Relaxed structures: Fm-3m Au(100) on Fm-3m LaP(100)

9 cells of Au(100) on 4 of LaP(100), with [01-1] along [011]; the film is strained by −1.9% and −1.9% in the plane and +2.9% along its normal. The learned potential PET-MAD placed the film on the substrate, for up to three pairs of terminations. DFT then relaxed up to 6 Å on each side of the interface, with the rest of the substrate held and the rest of the film rigid, and the same atoms of each slab alone.

The interface (Au54La32P32), relaxed in r2SCAN+rVV10:
118
Lattice="8.5556 0 0 0 8.5556 0 0 0 48" pbc="T T F"
P 4.277 0.009 6.864
P 8.554 0.009 6.864
La 2.141 2.151 6.915
La 6.419 2.151 6.915
P 4.277 4.287 6.864
P 8.554 4.287 6.864
La 2.141 6.429 6.915
La 6.419 6.429 6.915
P 2.133 2.144 9.827
P 6.411 2.144 9.827
P 2.133 6.421 9.827
P 6.411 6.421 9.827
La 0.003 0.008 9.859
La 4.281 0.008 9.859
La 0.003 4.286 9.859
La 4.281 4.286 9.859
P 0 0 12.839
P 4.278 0 12.839
La 2.139 2.139 12.839
La 6.417 2.139 12.839
P 0 4.278 12.839
P 4.278 4.278 12.839
La 2.139 6.417 12.839
La 6.417 6.417 12.839
La 0 0 15.864
La 4.278 0 15.864
P 2.139 2.139 15.864
P 6.417 2.139 15.864
La 0 4.278 15.864
La 4.278 4.278 15.864
P 2.139 6.417 15.864
P 6.417 6.417 15.864
P 0 0 18.889
P 4.278 0 18.889
La 2.139 2.139 18.889
La 6.417 2.139 18.889
P 0 4.278 18.889
P 4.278 4.278 18.889
La 2.139 6.417 18.889
La 6.417 6.417 18.889
La 0 0 21.914
La 4.278 0 21.914
P 2.139 2.139 21.914
P 6.417 2.139 21.914
La 0 4.278 21.914
La 4.278 4.278 21.914
P 2.139 6.417 21.914
P 6.417 6.417 21.914
La 2.132 2.13 24.913
La 6.423 2.13 24.913
P 4.277 4.275 24.873
P 8.555 4.275 24.944
La 2.132 6.42 24.914
La 6.422 6.42 24.914
P 4.277 8.553 24.944
P 8.555 8.552 24.988
P 2.141 2.138 27.844
P 6.411 2.138 27.845
La 4.277 4.27 27.783
P 2.143 6.406 27.848
P 6.409 6.406 27.849
La 8.554 4.272 27.947
La 4.277 8.552 27.947
La -0.001 8.551 28.027
Au 2.713 2.691 30.124
Au 5.839 2.692 30.125
Au 2.706 5.822 30.124
Au 5.843 5.823 30.125
Au 8.553 2.821 30.775
Au 8.553 5.667 30.787
Au 2.846 8.532 30.779
Au 5.692 8.532 30.782
Au 8.548 8.522 30.966
Au 4.273 4.262 31.845
Au 4.269 1.603 32.624
Au 1.617 4.244 32.63
Au 6.928 4.244 32.628
Au 4.27 6.915 32.634
Au 1.473 1.45 32.803
Au 7.067 1.451 32.802
Au 1.475 7.043 32.804
Au 7.065 7.042 32.803
Au 2.87 2.846 34.806
Au 5.67 2.846 34.804
Au 8.548 2.859 34.783
Au 2.871 5.645 34.805
Au 5.67 5.645 34.805
Au 8.548 5.631 34.783
Au 2.884 8.525 34.784
Au 5.656 8.525 34.783
Au 8.547 8.523 34.833
Au 1.418 1.392 36.9
Au 4.27 1.392 36.9
Au 7.122 1.392 36.9
Au 1.418 4.244 36.9
Au 4.27 4.244 36.9
Au 7.122 4.244 36.9
Au 1.418 7.096 36.9
Au 4.27 7.096 36.9
Au 7.122 7.096 36.9
Au 2.841 2.812 39.031
Au 5.693 2.812 39.031
Au 8.545 2.812 39.031
Au 2.841 5.663 39.031
Au 5.693 5.663 39.031
Au 8.545 5.663 39.031
Au 2.841 8.515 39.031
Au 5.693 8.515 39.031
Au 8.545 8.515 39.031
Au 1.417 1.387 41.148
Au 4.269 1.387 41.148
Au 7.12 1.387 41.148
Au 1.417 4.239 41.148
Au 4.269 4.239 41.148
Au 7.12 4.239 41.148
Au 1.417 7.091 41.148
Au 4.269 7.091 41.148
Au 7.12 7.091 41.148

The strained slab of Fm-3m Au(100) alone (Au54), relaxed in r2SCAN+rVV10:
54
Lattice="8.5556 0 0 0 8.5556 0 0 0 24" pbc="T T F"
Au 2.846 2.811 6.799
Au 5.699 2.811 6.799
Au 8.55 2.811 6.798
Au 2.846 5.663 6.799
Au 5.699 5.663 6.799
Au 8.55 5.662 6.798
Au 2.846 8.515 6.798
Au 5.698 8.515 6.798
Au 8.55 8.514 6.798
Au 1.418 1.385 8.858
Au 4.27 1.385 8.858
Au 7.122 1.385 8.858
Au 1.419 4.237 8.858
Au 4.271 4.237 8.857
Au 7.122 4.237 8.858
Au 1.419 7.088 8.858
Au 4.27 7.089 8.858
Au 7.122 7.088 8.858
Au 2.842 2.811 10.948
Au 5.694 2.811 10.948
Au 8.546 2.811 10.948
Au 2.842 5.663 10.948
Au 5.694 5.663 10.948
Au 8.546 5.663 10.948
Au 2.842 8.515 10.948
Au 5.694 8.515 10.948
Au 8.546 8.515 10.948
Au 1.413 1.385 13.058
Au 4.265 1.385 13.058
Au 7.117 1.385 13.058
Au 1.413 4.237 13.058
Au 4.265 4.237 13.058
Au 7.117 4.237 13.058
Au 1.413 7.088 13.058
Au 4.265 7.088 13.058
Au 7.117 7.088 13.058
Au 2.836 2.804 15.189
Au 5.688 2.804 15.189
Au 8.54 2.804 15.189
Au 2.836 5.656 15.189
Au 5.688 5.656 15.189
Au 8.54 5.656 15.189
Au 2.836 8.508 15.189
Au 5.688 8.508 15.189
Au 8.54 8.508 15.189
Au 1.412 1.379 17.306
Au 4.264 1.379 17.306
Au 7.116 1.379 17.306
Au 1.412 4.231 17.306
Au 4.264 4.231 17.306
Au 7.116 4.231 17.306
Au 1.412 7.083 17.306
Au 4.264 7.083 17.306
Au 7.116 7.083 17.306
